Relaxed structures from a DFT study of these cases:
- HfCl4 adsorbed on a full inhibitor layer of acetic acid (bound by AcOH + OH* → C2H3O2* + H2O; 3.8 per nm²) on a disordered RuO2 layer on Ru(0001), with 3.8 OH per nm² (a model of ruthenium's native oxide)
- the reaction [C2H3O2]* + HfCl4 → Cl* + [C2H3O2]HfCl3* at a full inhibitor layer of acetic acid (bound by AcOH + OH* → C2H3O2* + H2O; 3.8 per nm²) on a disordered RuO2 layer on Ru(0001), with 3.8 OH per nm² (a model of ruthenium's native oxide)
- HfCl4 adsorbed on a full inhibitor layer of acetic acid (bound by AcOH + OH* → C2H3O2* + H2O; 3.8 per nm²), less one molecule per cell, on a disordered RuO2 layer on Ru(0001), with 3.8 OH per nm² (a model of ruthenium's native oxide)
- the reaction HfCl4 → HfCl3* + Cl* at a full inhibitor layer of acetic acid (bound by AcOH + OH* → C2H3O2* + H2O; 3.8 per nm²), less one molecule per cell, on a disordered RuO2 layer on Ru(0001), with 3.8 OH per nm² (a model of ruthenium's native oxide)
- the reaction [C2H3O2]* + HfCl4 → Cl* + [C2H3O2]HfCl3* at a full inhibitor layer of acetic acid (bound by AcOH + OH* → C2H3O2* + H2O; 3.8 per nm²), less one molecule per cell, on a disordered RuO2 layer on Ru(0001), with 3.8 OH per nm² (a model of ruthenium's native oxide)
- the reaction O-H* + HfCl4 → O-HfCl3* + HCl at a full inhibitor layer of acetic acid (bound by AcOH + OH* → C2H3O2* + H2O; 3.8 per nm²), less one molecule per cell, on a disordered RuO2 layer on Ru(0001), with 3.8 OH per nm² (a model of ruthenium's native oxide)

They can include metastable forms and reference structures, such as a clean host or a free molecule. Learned potentials proposed many of the starting structures, and made any amorphous part.

A slab (C12Cl4H18HfO41Ru91, net moment 2.3 μB), relaxed in r2SCAN+rVV10 with the first 25 atoms held:
167
Lattice="13.485 0 0 -6.7425 11.6784 0 0 0 25" pbc="T T F"
Ru 1.348 0.779 6
Ru 4.045 0.779 6
Ru 6.742 0.779 6
Ru 9.439 0.779 6
Ru 12.136 0.779 6
Ru 0 3.114 6
Ru 2.697 3.114 6
Ru 5.394 3.114 6
Ru 8.091 3.114 6
Ru 10.788 3.114 6
Ru -1.349 5.45 6
Ru 1.348 5.45 6
Ru 4.045 5.45 6
Ru 6.742 5.45 6
Ru 9.439 5.45 6
Ru -2.697 7.786 6
Ru 0 7.786 6
Ru 2.697 7.786 6
Ru 5.394 7.786 6
Ru 8.091 7.786 6
Ru -4.046 10.121 6
Ru -1.349 10.121 6
Ru 1.348 10.121 6
Ru 4.045 10.121 6
Ru 6.742 10.121 6
Ru 5.38 1.563 8.029
Ru -1.357 3.896 8.049
Ru 1.355 3.895 8.027
Ru 6.747 3.858 8.028
Ru 9.42 3.873 8.013
Ru -2.666 6.237 8.013
Ru -0.013 6.24 8.032
Ru 2.723 6.243 8.05
Ru 5.384 6.241 8.035
Ru 8.093 6.268 8.009
Ru -4.045 8.543 8.027
Ru 6.737 8.548 8.024
Ru -5.378 10.914 8.033
Ru -2.697 10.898 8.044
Ru 0.007 1.539 8.058
Ru 8.102 1.547 8.081
Ru 10.771 1.536 8.073
Ru 2.684 1.556 8.088
Ru 4.054 3.89 8.066
Ru -1.341 8.578 8.072
Ru 1.356 8.573 8.057
Ru 4.076 8.586 8.092
Ru -0.013 10.871 8.078
Ru 2.699 10.884 8.096
Ru 5.378 10.915 8.053
Ru 6.788 5.42 9.983
Ru 9.462 5.449 9.98
Ru 1.348 5.522 10.033
Ru 6.785 10.216 10.027
Ru 6.689 0.749 10.102
Ru 5.457 3.069 10.134
Ru 10.735 3.097 10.052
Ru -0.029 3.185 10.055
Ru 4.097 5.453 10.129
Ru -2.702 7.771 10.1
Ru -0.001 7.774 10.139
Ru 2.771 7.77 10.139
Ru -4.04 10.106 10.062
Ru 1.296 0.815 10.213
Ru 4.058 0.87 10.173
Ru 9.422 0.852 10.228
Ru 12.152 0.872 10.181
Ru 8.085 3.013 10.183
Ru 2.64 3.15 10.164
Ru -1.307 5.445 10.161
Ru 5.427 7.693 10.212
Ru 8.163 7.815 10.157
Ru 1.235 10.01 10.206
Ru -1.367 10.101 10.231
Ru 4.214 10.06 10.269
O 2.6 10.725 11.422
O -0.635 4.183 11.767
O 9.624 5.076 11.849
O 8.98 2.115 11.931
O 6.972 5.114 11.873
O 6.62 0.689 12.048
O 1.235 5.968 12.025
O -2.478 10.114 12.002
O 4.079 1.248 12.118
O 2.219 3.358 12.075
O 2.982 7.817 12.128
O 1.241 1.055 12.2
O 11.982 1.24 12.156
O 5.587 7.423 12.227
O 8.424 7.712 12.217
O 5.014 10.018 12.158
Ru 6.466 11.428 12.244
Ru -3.967 11.502 12.227
O 4.088 5.233 12.255
Ru 6.736 8.953 12.288
Ru 4.1 3.182 12.429
Ru -2.925 8.119 12.635
Ru 7.029 2.544 12.656
Ru -2.11 5.435 12.689
Ru -0.191 7.391 12.694
O -5.449 10.335 12.683
Ru 1.84 9.341 12.779
Ru -0.621 10.546 12.788
Ru 0.812 4.35 13.116
Ru 8.296 5.832 13.094
Ru 5.811 5.752 13.234
Ru 2.705 6.301 13.265
O 5.673 3.658 13.454
O -1.308 8.697 13.505
O 11.079 3.753 13.688
O 8.214 3.929 13.655
O -3.358 6.532 13.715
O -0.502 5.749 13.767
O 0.848 10.484 13.854
Ru 11.951 2.031 14.026
Ru 9.558 2.547 13.963
O 0.168 2.819 13.97
O 1.305 7.739 13.996
O 7.75 1.576 14.349
O -3.696 11.339 14.261
O 6.209 11.648 14.308
O 10.407 0.925 14.35
O 7.168 6.475 14.428
O -1.459 11.548 14.399
O 3.465 2.798 14.47
O 6.4 9.419 14.488
O 4.362 6.42 14.559
O 2.221 4.669 14.667
Cl 3.288 9.486 14.788
C -2.619 11.554 14.894
C 6.182 10.539 14.99
C 2.825 3.611 15.149
C 7.258 1.677 15.622
O 6.353 2.417 15.908
O 9.725 3.129 15.899
C 4.298 6.401 15.857
O 11.898 2.563 16.005
Hf 1.538 8.097 16.146
H 8.906 0.418 16.209
H 5.703 4.833 16.203
Cl -0.544 9.194 16.344
C 3.994 0.13 16.363
O 3.296 6.857 16.427
C 10.845 3.065 16.495
C 5.905 10.684 16.451
H 2.99 0.474 16.595
C 7.925 0.727 16.562
C 2.662 3.402 16.616
C 5.411 5.796 16.632
H 6.288 6.442 16.559
H 4.958 11.211 16.576
H 0.555 11.511 16.607
H 4.746 0.852 16.675
H 1.713 2.874 16.759
H 5.856 9.712 16.933
H -2.556 10.868 16.882
H 6.691 11.295 16.9
H 3.479 2.804 17.009
Cl 0.497 6.124 16.961
H 2.564 4.359 17.124
H 7.972 1.169 17.556
H 5.105 5.687 17.669
C 10.927 3.619 17.879
H -1.867 4.465 17.865
Cl 2.394 9.272 18.027
H 9.948 3.941 18.222
H 11.34 2.865 18.549

A slab (C12Cl4H18HfO41Ru91, net moment 1.7 μB), relaxed in r2SCAN+rVV10 with the first 25 atoms held:
167
Lattice="13.485 0 0 -6.7425 11.6784 0 0 0 25" pbc="T T F"
Ru 1.348 0.779 6
Ru 4.045 0.779 6
Ru 6.742 0.779 6
Ru 9.439 0.779 6
Ru 12.136 0.779 6
Ru 0 3.114 6
Ru 2.697 3.114 6
Ru 5.394 3.114 6
Ru 8.091 3.114 6
Ru 10.788 3.114 6
Ru -1.349 5.45 6
Ru 1.348 5.45 6
Ru 4.045 5.45 6
Ru 6.742 5.45 6
Ru 9.439 5.45 6
Ru -2.697 7.786 6
Ru 0 7.786 6
Ru 2.697 7.786 6
Ru 5.394 7.786 6
Ru 8.091 7.786 6
Ru -4.046 10.121 6
Ru -1.349 10.121 6
Ru 1.348 10.121 6
Ru 4.045 10.121 6
Ru 6.742 10.121 6
Ru 5.383 1.564 8.028
Ru -1.358 3.899 8.045
Ru 1.358 3.897 8.024
Ru 6.747 3.862 8.032
Ru 9.418 3.872 8.016
Ru -2.661 6.247 8.025
Ru -0.011 6.242 8.028
Ru 2.724 6.237 8.042
Ru 5.386 6.24 8.04
Ru 8.089 6.269 8.013
Ru -4.042 8.544 8.035
Ru 6.74 8.547 8.024
Ru 1.352 8.57 8.035
Ru -5.372 10.911 8.034
Ru 5.379 10.917 8.048
Ru 0.009 1.537 8.051
Ru 8.098 1.548 8.086
Ru 10.771 1.538 8.07
Ru 2.687 1.557 8.088
Ru 4.055 3.894 8.067
Ru -1.348 8.58 8.091
Ru 4.081 8.585 8.082
Ru -2.699 10.895 8.051
Ru -0.03 10.879 8.074
Ru 2.7 10.888 8.096
Ru 10.74 3.103 10.049
Ru -0.025 3.183 10.041
Ru 6.781 5.421 10
Ru 9.452 5.448 9.975
Ru 1.352 5.521 10.027
Ru 6.785 10.226 10.024
Ru 6.678 0.747 10.117
Ru 5.447 3.072 10.136
Ru 4.098 5.46 10.132
Ru 0.011 7.785 10.135
Ru 2.772 7.778 10.109
Ru -4.04 10.106 10.081
Ru 1.305 0.814 10.196
Ru 4.056 0.864 10.173
Ru 9.421 0.86 10.228
Ru 12.159 0.872 10.176
Ru 8.078 3.008 10.191
Ru 2.643 3.153 10.162
Ru -1.307 5.438 10.175
Ru 5.425 7.694 10.212
Ru -2.694 7.76 10.153
Ru 8.169 7.806 10.176
Ru 1.228 10.026 10.152
Ru 4.219 10.061 10.247
Ru -1.376 10.098 10.271
O 2.598 10.741 11.364
O -0.618 4.087 11.763
O 9.563 4.995 11.83
O 8.946 2.091 11.932
O 6.904 5.125 11.907
O 1.275 5.915 12.017
O 6.583 0.641 12.072
O 11.978 1.246 12.146
O 4.081 1.27 12.11
O 2.237 3.352 12.082
O 3.025 7.865 12.1
O 5.001 10.026 12.148
O -2.476 10.13 12.09
O 1.223 1.07 12.171
O 5.583 7.439 12.238
O 8.387 7.671 12.214
Ru 6.456 11.432 12.238
Ru -3.967 11.539 12.239
O 4.133 5.253 12.281
Ru 6.74 8.959 12.28
Ru 4.117 3.191 12.436
Ru -2.127 5.336 12.643
Ru -0.203 7.339 12.626
Ru 1.749 9.266 12.617
Ru 6.997 2.515 12.673
O -5.461 10.361 12.682
Ru -2.995 8.129 12.796
Ru -0.621 10.501 12.849
Ru 0.81 4.303 13.119
Ru 8.309 5.767 13.075
Ru 5.779 5.805 13.287
Ru 2.72 6.369 13.26
O 5.658 3.631 13.481
O -1.278 8.607 13.543
O 11.046 3.722 13.735
O 8.197 3.885 13.678
O -0.516 5.691 13.713
O -3.353 6.396 13.673
O 1.321 7.723 13.799
O 0.947 10.397 13.831
Ru 11.933 2 14.043
Ru 9.534 2.483 13.96
O 0.142 2.797 14
O -3.702 11.67 14.249
O 12.946 0.039 14.307
O 10.387 0.849 14.286
O 7.726 1.503 14.318
O 3.424 2.924 14.523
O 7.238 6.47 14.529
O 6.156 9.495 14.503
O -1.481 11.346 14.529
O 4.356 6.645 14.587
O 2.171 4.785 14.683
Cl -4.223 8.819 14.864
C -2.654 11.581 14.945
C 5.951 10.625 14.977
C 2.962 3.859 15.184
C 7.19 1.529 15.581
H 3.044 8.892 15.576
C 4.474 7.335 15.693
O 6.274 2.242 15.877
O 9.641 2.916 15.925
O 11.836 2.459 16.036
H 2.362 7.358 16.075
H 8.841 0.281 16.163
C 3.233 8.003 16.188
H 4.376 11.192 16.237
O 5.537 7.439 16.307
C 5.398 10.819 16.349
C 3.923 0.085 16.422
Hf 7.745 7.03 16.412
H 0.487 11.281 16.396
C 7.827 0.514 16.481
C 10.741 2.829 16.552
C 3.284 3.973 16.636
H 2.895 0.352 16.654
Cl 9.919 6.15 16.734
H 4.618 0.852 16.765
H 4.369 3.926 16.758
H 5.418 9.891 16.909
H -2.574 10.816 16.908
H 5.971 11.589 16.866
H 2.873 4.881 17.068
H 2.865 3.106 17.151
H 3.37 8.305 17.223
H 7.796 0.875 17.507
Cl 6.891 5.21 17.671
Cl 7.795 8.878 17.904
C 10.722 3.126 18.015
H 9.773 3.574 18.295
H -1.942 3.798 18.257
H 10.879 2.191 18.558

A slab (C12Cl4H18HfO41Ru91, net moment 2.2 μB), relaxed in r2SCAN+rVV10 with the first 25 atoms held:
167
Lattice="13.485 0 0 -6.7425 11.6784 0 0 0 25" pbc="T T F"
Ru 1.348 0.779 6
Ru 4.045 0.779 6
Ru 6.742 0.779 6
Ru 9.439 0.779 6
Ru 12.136 0.779 6
Ru 0 3.114 6
Ru 2.697 3.114 6
Ru 5.394 3.114 6
Ru 8.091 3.114 6
Ru 10.788 3.114 6
Ru -1.349 5.45 6
Ru 1.348 5.45 6
Ru 4.045 5.45 6
Ru 6.742 5.45 6
Ru 9.439 5.45 6
Ru -2.697 7.786 6
Ru 0 7.786 6
Ru 2.697 7.786 6
Ru 5.394 7.786 6
Ru 8.091 7.786 6
Ru -4.046 10.121 6
Ru -1.349 10.121 6
Ru 1.348 10.121 6
Ru 4.045 10.121 6
Ru 6.742 10.121 6
Ru 5.381 1.563 8.029
Ru -1.357 3.898 8.049
Ru 1.355 3.895 8.027
Ru 6.747 3.858 8.028
Ru 9.42 3.873 8.013
Ru -2.666 6.237 8.013
Ru -0.013 6.24 8.031
Ru 2.723 6.242 8.05
Ru 5.384 6.241 8.035
Ru 8.093 6.268 8.01
Ru -4.046 8.543 8.027
Ru 6.737 8.548 8.023
Ru -5.378 10.913 8.034
Ru -2.697 10.899 8.044
Ru 0.007 1.539 8.058
Ru 8.102 1.547 8.082
Ru 10.77 1.536 8.073
Ru 2.684 1.556 8.088
Ru 4.054 3.89 8.066
Ru -1.341 8.578 8.071
Ru 1.355 8.573 8.056
Ru 4.075 8.586 8.092
Ru -0.012 10.871 8.077
Ru 2.699 10.884 8.097
Ru 5.379 10.916 8.053
Ru 6.787 5.42 9.983
Ru 9.461 5.447 9.979
Ru 1.348 5.523 10.033
Ru 6.785 10.214 10.027
Ru 6.688 0.749 10.101
Ru 5.457 3.069 10.135
Ru 10.736 3.097 10.051
Ru -0.028 3.185 10.054
Ru 4.097 5.452 10.129
Ru -2.703 7.771 10.099
Ru 0 7.774 10.138
Ru 2.77 7.77 10.139
Ru -4.038 10.106 10.063
Ru 1.294 0.815 10.212
Ru 4.057 0.869 10.173
Ru 9.422 0.852 10.229
Ru 12.152 0.872 10.181
Ru 8.085 3.013 10.185
Ru 2.64 3.15 10.164
Ru -1.306 5.445 10.163
Ru 5.427 7.694 10.213
Ru 8.162 7.815 10.158
Ru 1.233 10.01 10.206
Ru -1.366 10.101 10.23
Ru 4.214 10.059 10.269
O 2.599 10.725 11.421
O -0.639 4.179 11.766
O 9.621 5.074 11.848
O 8.977 2.114 11.933
O 6.969 5.114 11.873
O 6.62 0.688 12.047
O 1.236 5.966 12.025
O -2.483 10.112 12
O 4.077 1.247 12.117
O 2.219 3.357 12.074
O 2.98 7.82 12.127
O 1.238 1.055 12.198
O 11.981 1.24 12.157
O 5.585 7.423 12.228
O 8.423 7.712 12.219
O 5.012 10.018 12.158
Ru 6.464 11.428 12.243
Ru -3.969 11.502 12.226
O 4.087 5.232 12.256
Ru 6.735 8.953 12.288
Ru 4.101 3.181 12.43
Ru -2.929 8.118 12.634
Ru 7.026 2.546 12.655
Ru -2.112 5.431 12.686
Ru -0.191 7.389 12.693
O -5.451 10.335 12.682
Ru 1.836 9.342 12.778
Ru -0.625 10.544 12.787
Ru 0.81 4.345 13.115
Ru 8.294 5.832 13.093
Ru 5.81 5.753 13.236
Ru 2.707 6.303 13.264
O 5.671 3.661 13.455
O -1.311 8.695 13.503
O 11.078 3.755 13.696
O 8.211 3.929 13.655
O -3.359 6.528 13.714
O -0.503 5.746 13.764
O 0.844 10.484 13.853
Ru 11.949 2.029 14.028
Ru 9.555 2.547 13.963
O 0.167 2.813 13.97
O 1.304 7.738 13.995
O 10.403 0.925 14.348
O 7.745 1.577 14.347
O -3.699 11.341 14.262
O 6.207 11.65 14.308
O 7.168 6.475 14.429
O -1.463 11.549 14.397
O 3.464 2.796 14.47
O 6.396 9.421 14.49
O 4.362 6.42 14.562
O 2.22 4.667 14.664
Cl 3.285 9.488 14.788
C -2.622 11.556 14.893
C 6.175 10.54 14.99
C 2.826 3.612 15.149
C 7.254 1.681 15.62
O 6.353 2.426 15.906
O 9.722 3.128 15.899
C 4.299 6.409 15.86
O 11.895 2.562 16.006
Hf 1.534 8.097 16.144
H 8.904 0.429 16.216
H 5.727 4.863 16.213
Cl -0.552 9.189 16.342
C 3.994 0.138 16.361
O 3.294 6.861 16.427
C 5.893 10.686 16.45
C 10.844 3.072 16.493
H 2.987 0.47 16.597
C 7.914 0.725 16.557
C 2.671 3.408 16.617
C 5.417 5.821 16.64
H 6.283 6.482 16.571
H 4.98 11.269 16.577
H 0.552 11.502 16.577
H 4.739 0.871 16.666
H 1.729 2.869 16.766
H 5.783 9.713 16.92
H -2.54 10.881 16.885
H 6.713 11.24 16.911
H 3.496 2.821 17.008
Cl 0.494 6.123 16.955
H 2.564 4.366 17.121
H 7.941 1.15 17.559
H 5.108 5.709 17.675
H -2.041 4.618 17.78
C 10.929 3.657 17.863
Cl 2.385 9.275 18.026
H 9.937 3.811 18.278
H 11.529 3.015 18.506

A slab (C12Cl4H18HfO41Ru91, net moment 2.3 μB), relaxed in r2SCAN+rVV10 with the first 25 atoms held:
167
Lattice="13.485 0 0 -6.7425 11.6784 0 0 0 25" pbc="T T F"
Ru 1.348 0.779 6
Ru 4.045 0.779 6
Ru 6.742 0.779 6
Ru 9.439 0.779 6
Ru 12.136 0.779 6
Ru 0 3.114 6
Ru 2.697 3.114 6
Ru 5.394 3.114 6
Ru 8.091 3.114 6
Ru 10.788 3.114 6
Ru -1.349 5.45 6
Ru 1.348 5.45 6
Ru 4.045 5.45 6
Ru 6.742 5.45 6
Ru 9.439 5.45 6
Ru -2.697 7.786 6
Ru 0 7.786 6
Ru 2.697 7.786 6
Ru 5.394 7.786 6
Ru 8.091 7.786 6
Ru -4.046 10.121 6
Ru -1.349 10.121 6
Ru 1.348 10.121 6
Ru 4.045 10.121 6
Ru 6.742 10.121 6
Ru 5.381 1.563 8.029
Ru -1.358 3.897 8.049
Ru 1.355 3.896 8.028
Ru 6.747 3.858 8.028
Ru 9.42 3.873 8.013
Ru -2.666 6.237 8.013
Ru -0.012 6.24 8.031
Ru 2.723 6.242 8.05
Ru 5.384 6.24 8.035
Ru 8.093 6.268 8.01
Ru -4.046 8.543 8.027
Ru 6.737 8.548 8.023
Ru -5.379 10.914 8.033
Ru -2.696 10.899 8.044
Ru 0.007 1.539 8.059
Ru 8.102 1.547 8.082
Ru 10.771 1.536 8.074
Ru 2.684 1.557 8.088
Ru 4.054 3.89 8.066
Ru -1.34 8.578 8.072
Ru 1.356 8.574 8.056
Ru 4.076 8.586 8.092
Ru -0.012 10.871 8.078
Ru 2.699 10.885 8.096
Ru 5.379 10.916 8.052
Ru 6.787 5.42 9.983
Ru 9.462 5.449 9.979
Ru 1.348 5.522 10.034
Ru 6.784 10.216 10.027
Ru 6.689 0.748 10.102
Ru 5.458 3.069 10.135
Ru 10.736 3.097 10.052
Ru -0.029 3.186 10.054
Ru 4.097 5.452 10.129
Ru -2.702 7.771 10.1
Ru 0 7.774 10.139
Ru 2.771 7.77 10.139
Ru -4.04 10.109 10.06
Ru 1.297 0.814 10.212
Ru 4.056 0.868 10.174
Ru 9.423 0.852 10.229
Ru 12.152 0.871 10.182
Ru 8.084 3.013 10.185
Ru 2.64 3.151 10.164
Ru -1.308 5.446 10.16
Ru 5.427 7.693 10.212
Ru 8.163 7.815 10.158
Ru 1.234 10.009 10.207
Ru -1.368 10.1 10.231
Ru 4.214 10.059 10.269
O 2.6 10.725 11.421
O -0.637 4.181 11.766
O 9.621 5.078 11.848
O 8.979 2.113 11.933
O 6.971 5.117 11.872
O 6.62 0.687 12.048
O 1.236 5.966 12.026
O -2.479 10.112 12.002
O 4.078 1.247 12.118
O 2.219 3.357 12.075
O 2.981 7.817 12.126
O 1.24 1.054 12.2
O 11.981 1.237 12.159
O 5.585 7.422 12.228
O 8.424 7.712 12.219
O 5.013 10.018 12.158
Ru 6.466 11.427 12.244
Ru -3.967 11.501 12.227
O 4.089 5.231 12.256
Ru 6.735 8.952 12.288
Ru 4.101 3.18 12.431
Ru -2.926 8.118 12.635
Ru 7.027 2.544 12.655
Ru -2.111 5.433 12.687
Ru -0.189 7.39 12.695
O -5.449 10.333 12.681
Ru 1.84 9.341 12.779
Ru -0.621 10.543 12.788
Ru 0.81 4.346 13.114
Ru 8.295 5.832 13.094
Ru 5.811 5.752 13.236
Ru 2.708 6.301 13.264
O 5.673 3.659 13.454
O -1.31 8.694 13.506
O 11.077 3.75 13.685
O 8.212 3.928 13.652
O -3.357 6.529 13.715
O -0.503 5.746 13.764
O 0.849 10.484 13.853
Ru 11.949 2.029 14.026
Ru 9.556 2.546 13.963
O 0.166 2.815 13.97
O 1.307 7.737 13.996
O -3.696 11.336 14.261
O 6.21 11.644 14.309
O 10.404 0.924 14.354
O 7.747 1.578 14.35
O 7.169 6.476 14.43
O -1.46 11.544 14.399
O 3.466 2.795 14.469
O 6.398 9.415 14.485
O 4.363 6.418 14.562
O 2.222 4.667 14.664
Cl 3.292 9.485 14.786
C -2.619 11.55 14.894
C 6.179 10.533 14.989
C 2.821 3.607 15.147
C 7.255 1.681 15.623
O 6.35 2.422 15.907
O 9.724 3.136 15.896
C 4.298 6.397 15.859
O 11.898 2.575 16.002
Hf 1.542 8.096 16.146
H 8.913 0.443 16.226
H 5.694 4.823 16.211
C 3.994 0.124 16.363
O 3.296 6.853 16.429
Cl -0.537 9.199 16.35
C 5.904 10.673 16.45
C 10.849 3.091 16.485
H 2.991 0.471 16.596
C 7.92 0.731 16.563
C 2.645 3.39 16.611
C 5.411 5.792 16.635
H 6.291 6.431 16.551
H 5.007 11.28 16.587
H 0.565 11.503 16.58
H 4.75 0.842 16.678
H 1.702 2.849 16.741
Cl 0.492 6.124 16.95
H 5.771 9.7 16.912
H -2.56 10.859 16.88
H 6.741 11.201 16.913
H 3.465 2.799 17.009
H 2.532 4.344 17.122
H 7.938 1.156 17.565
H -2.147 4.721 17.705
H 5.109 5.693 17.674
C 10.94 3.711 17.839
Cl 2.403 9.269 18.026
H 9.959 3.773 18.302
H 11.64 3.158 18.463

A slab (C12H18O41Ru91, net moment 1.8 μB), relaxed in r2SCAN+rVV10 with the first 25 atoms held:
162
Lattice="13.485 0 0 -6.7425 11.6784 0 0 0 25" pbc="T T F"
Ru 1.348 0.779 6
Ru 4.045 0.779 6
Ru 6.742 0.779 6
Ru 9.439 0.779 6
Ru 12.136 0.779 6
Ru 0 3.114 6
Ru 2.697 3.114 6
Ru 5.394 3.114 6
Ru 8.091 3.114 6
Ru 10.788 3.114 6
Ru -1.349 5.45 6
Ru 1.348 5.45 6
Ru 4.045 5.45 6
Ru 6.742 5.45 6
Ru 9.439 5.45 6
Ru -2.697 7.786 6
Ru 0 7.786 6
Ru 2.697 7.786 6
Ru 5.394 7.786 6
Ru 8.091 7.786 6
Ru -4.046 10.121 6
Ru -1.349 10.121 6
Ru 1.348 10.121 6
Ru 4.045 10.121 6
Ru 6.742 10.121 6
Ru 5.381 1.564 8.033
Ru -1.357 3.898 8.05
Ru 1.355 3.894 8.026
Ru 6.747 3.86 8.035
Ru 9.421 3.873 8.016
Ru -2.667 6.239 8.018
Ru -0.015 6.242 8.033
Ru 2.724 6.236 8.043
Ru 5.385 6.238 8.038
Ru 8.092 6.267 8.014
Ru -4.045 8.543 8.031
Ru 6.739 8.548 8.025
Ru 1.353 8.571 8.04
Ru -5.377 10.914 8.033
Ru -2.696 10.899 8.048
Ru 5.382 10.917 8.05
Ru 0.01 1.54 8.06
Ru 8.101 1.549 8.083
Ru 10.773 1.539 8.072
Ru 2.687 1.556 8.091
Ru 4.055 3.892 8.067
Ru -1.342 8.58 8.076
Ru 4.08 8.585 8.083
Ru -0.022 10.878 8.071
Ru 2.701 10.887 8.098
Ru 6.784 5.421 9.997
Ru 9.456 5.449 9.986
Ru 1.346 5.521 10.027
Ru 6.786 10.229 10.032
Ru 6.686 0.749 10.11
Ru 5.45 3.068 10.143
Ru 10.74 3.1 10.054
Ru -0.026 3.186 10.056
Ru 4.095 5.454 10.133
Ru -2.699 7.774 10.114
Ru 0.006 7.784 10.131
Ru 2.773 7.772 10.112
Ru -4.045 10.109 10.065
Ru 1.309 0.809 10.209
Ru 4.055 0.865 10.183
Ru 9.425 0.861 10.227
Ru 12.163 0.866 10.184
Ru 8.083 3.016 10.186
Ru 2.643 3.151 10.166
Ru -1.307 5.446 10.172
Ru 5.425 7.69 10.208
Ru 8.165 7.812 10.166
Ru 1.234 10.022 10.163
Ru -1.364 10.097 10.242
Ru 4.22 10.058 10.25
O 2.608 10.746 11.365
O -0.664 4.162 11.764
O 8.969 2.107 11.938
O 6.935 5.12 11.898
O 9.597 5.091 11.86
O 1.232 5.945 12.007
O -2.435 10.116 12.04
O 6.612 0.663 12.062
O 4.075 1.244 12.13
O 2.216 3.351 12.076
O 3.022 7.829 12.101
O 1.249 1.036 12.199
O 11.977 1.232 12.159
O 5.585 7.421 12.222
O 8.415 7.707 12.226
O 4.996 10.018 12.155
Ru -3.958 11.487 12.244
O 4.095 5.233 12.275
Ru 6.726 8.955 12.285
Ru 6.465 11.423 12.256
Ru 4.095 3.18 12.44
Ru 1.779 9.261 12.643
Ru 7.008 2.536 12.655
Ru -2.133 5.427 12.697
Ru -0.196 7.368 12.667
Ru -2.927 8.125 12.661
O -5.46 10.321 12.72
Ru -0.583 10.517 12.823
Ru 0.797 4.335 13.113
Ru 8.269 5.83 13.111
Ru 5.786 5.784 13.267
Ru 2.696 6.343 13.259
O 5.654 3.639 13.469
O -1.285 8.662 13.545
O 11.051 3.744 13.703
O 8.194 3.914 13.654
O -3.371 6.529 13.731
O -0.502 5.72 13.767
O 1.327 7.731 13.815
O 0.966 10.41 13.829
Ru 11.93 2.017 14.029
Ru 9.533 2.524 13.952
O 0.143 2.807 13.979
O 10.383 0.897 14.336
O 7.73 1.536 14.337
O -3.665 11.361 14.286
O 6.175 11.676 14.324
O 3.423 2.885 14.516
O 7.164 6.475 14.465
O 4.299 6.551 14.53
O 6.193 9.444 14.504
O -1.417 11.434 14.481
O 2.153 4.741 14.687
C -2.593 11.501 14.938
C 5.943 10.569 14.974
C 2.896 3.783 15.182
C 7.242 1.563 15.608
C 4.276 7.31 15.649
O 3.41 8.135 15.809
O 9.674 3.064 15.909
O 6.36 2.304 15.955
O 11.859 2.547 16.019
H 8.938 0.389 16.211
H 6.251 7.546 16.349
H 4.339 10.326 16.307
C 5.365 10.7 16.345
H 0.646 11.253 16.26
C 4.019 0.074 16.412
C 7.889 0.523 16.471
C 10.79 3.008 16.509
H 5.611 5.944 16.645
C 5.353 7.003 16.643
H 12.12 0.057 16.676
H 2.99 0.32 16.664
H 4.698 0.879 16.693
C 3.047 3.798 16.668
H -2.419 10.847 16.942
H 3.968 3.293 16.952
H 3.016 4.822 17.037
H 5.917 10.062 17.034
H 2.192 3.267 17.096
H 7.761 0.785 17.52
H 5.025 7.333 17.627
H -2.435 4.615 17.838
C 10.834 3.546 17.904
H 9.868 3.422 18.387
H 11.628 3.068 18.472
